Relaxed crystal structures

Co2CuTe (P-3m1), relaxed in r2SCAN:
{"group": "P-3m1", "cell": {"a": 4.051, "c": 9.815}, "sites": [["Co", "2c", 0, 0, 0.1186], ["Co", "2d", "1/3", "2/3", 0.0458], ["Cu", "2d", "1/3", "2/3", 0.79], ["Te", "2d", "1/3", "2/3", 0.3215]]}

Co2ZnSb (P-3m1), relaxed in r2SCAN:
{"group": "P-3m1", "cell": {"a": 4.1, "c": 9.555}, "sites": [["Co", "2c", 0, 0, 0.1234], ["Co", "2d", "1/3", "2/3", 0.0519], ["Zn", "2d", "1/3", "2/3", 0.7937], ["Sb", "2d", "1/3", "2/3", 0.3378]]}

Co3Ni2CuTe2 (P3m1), relaxed in r2SCAN:
{"group": "P3m1", "cell": {"a": 4.002, "c": 9.753}, "sites": [["Te", "1b", "1/3", "2/3", 0.323], ["Ni", "1c", "2/3", "1/3", 0.2121], ["Cu", "1a", 0, 0, 0.1257], ["Co", "1b", "1/3", "2/3", 0.0529], ["Co", "1c", "2/3", "1/3", 0.9605], ["Co", "1a", 0, 0, 0.8761], ["Ni", "1b", "1/3", "2/3", 0.8006], ["Te", "1c", "2/3", "1/3", 0.6834]]}

Co2CuTe (P-3m1), relaxed in r2SCAN:
{"group": "P-3m1", "cell": {"a": 4.056, "c": 9.515}, "sites": [["Cu", "2c", 0, 0, 0.1254], ["Co", "2d", "1/3", "2/3", 0.0423], ["Co", "2d", "1/3", "2/3", 0.7965], ["Te", "2d", "1/3", "2/3", 0.3226]]}

Co3Ni2AuTe2 (P3m1), relaxed in r2SCAN:
{"group": "P3m1", "cell": {"a": 4.094, "c": 9.828}, "sites": [["Te", "1b", "1/3", "2/3", 0.3333], ["Ni", "1c", "2/3", "1/3", 0.2344], ["Au", "1a", 0, 0, 0.1225], ["Co", "1b", "1/3", "2/3", 0.0333], ["Co", "1c", "2/3", "1/3", 0.953], ["Co", "1a", 0, 0, 0.8578], ["Ni", "1b", "1/3", "2/3", 0.7898], ["Te", "1c", "2/3", "1/3", 0.6797]]}

Fe2Co3NiCuTe (R-3m), relaxed in r2SCAN:
{"group": "R-3m", "cell": {"a": 4.006, "c": 48.531}, "sites": [["Te", "6c", 0, 0, 0.1302], ["Ni", "6c", 0, 0, 0.7767], ["Cu", "6c", 0, 0, 0.4253], ["Co", "6c", 0, 0, 0.0753], ["Fe", "6c", 0, 0, 0.7263], ["Co", "6c", 0, 0, 0.3745], ["Fe", "6c", 0, 0, 0.0259], ["Co", "6c", 0, 0, 0.6753]]}

Co2AgTe (P-3m1), relaxed in r2SCAN:
{"group": "P-3m1", "cell": {"a": 4.265, "c": 9.902}, "sites": [["Co", "2c", 0, 0, 0.1115], ["Co", "2d", "1/3", "2/3", 0.0586], ["Ag", "2d", "1/3", "2/3", 0.7894], ["Te", "2d", "1/3", "2/3", 0.3325]]}

FeCo7Cu2Te2 (P3m1), relaxed in r2SCAN:
{"group": "P3m1", "cell": {"a": 4.034, "c": 12.845}, "sites": [["Te", "1b", "1/3", "2/3", 0.3662], ["Cu", "1c", "2/3", "1/3", 0.284], ["Co", "1a", 0, 0, 0.2118], ["Co", "1b", "1/3", "2/3", 0.153], ["Co", "1c", "2/3", "1/3", 0.0903], ["Fe", "1a", 0, 0, 0.0275], ["Co", "1b", "1/3", "2/3", 0.9657], ["Co", "1c", "2/3", "1/3", 0.9033], ["Co", "1a", 0, 0, 0.8412], ["Co", "1b", "1/3", "2/3", 0.7801], ["Cu", "1c", "2/3", "1/3", 0.7095], ["Te", "1a", 0, 0, 0.6274]]}

FeCo7Cu2Te2 (P-3m1), relaxed in r2SCAN:
{"group": "P-3m1", "cell": {"a": 4.035, "c": 25.747}, "sites": [["Te", "2d", "1/3", "2/3", 0.4341], ["Cu", "2c", 0, 0, 0.3931], ["Co", "2d", "1/3", "2/3", 0.6429], ["Co", "2d", "1/3", "2/3", 0.3278], ["Co", "2c", 0, 0, 0.2964], ["Fe", "2d", "1/3", "2/3", 0.7348], ["Co", "2d", "1/3", "2/3", 0.2343], ["Co", "2c", 0, 0, 0.2032], ["Co", "2d", "1/3", "2/3", 0.8278], ["Co", "2d", "1/3", "2/3", 0.1416], ["Cu", "2c", 0, 0, 0.1065], ["Te", "2d", "1/3", "2/3", 0.9345]]}

Co2CuTe (P-3m1), relaxed in r2SCAN:
{"group": "P-3m1", "cell": {"a": 4.009, "c": 20.081}, "sites": [["Co", "2d", "1/3", "2/3", 0.9802], ["Co", "2c", 0, 0, 0.0593], ["Co", "2d", "1/3", "2/3", 0.1001], ["Co", "2d", "1/3", "2/3", 0.8619], ["Cu", "2c", 0, 0, 0.1835], ["Te", "2d", "1/3", "2/3", 0.2367], ["Cu", "2d", "1/3", "2/3", 0.4658], ["Te", "2d", "1/3", "2/3", 0.5937]]}

Co2CuTe (P4mm), relaxed in r2SCAN:
{"group": "P4mm", "cell": {"a": 3.65, "c": 10.217}, "sites": [["Co", "1a", 0, 0, -0.0051], ["Co", "1b", 0.5, 0.5, 0], ["Co", "2c", 0.5, 0, 0.8453], ["Cu", "2c", 0.5, 0, 0.1704], ["Te", "1a", 0, 0, 0.6645], ["Te", "1b", 0.5, 0.5, 0.3492]]}
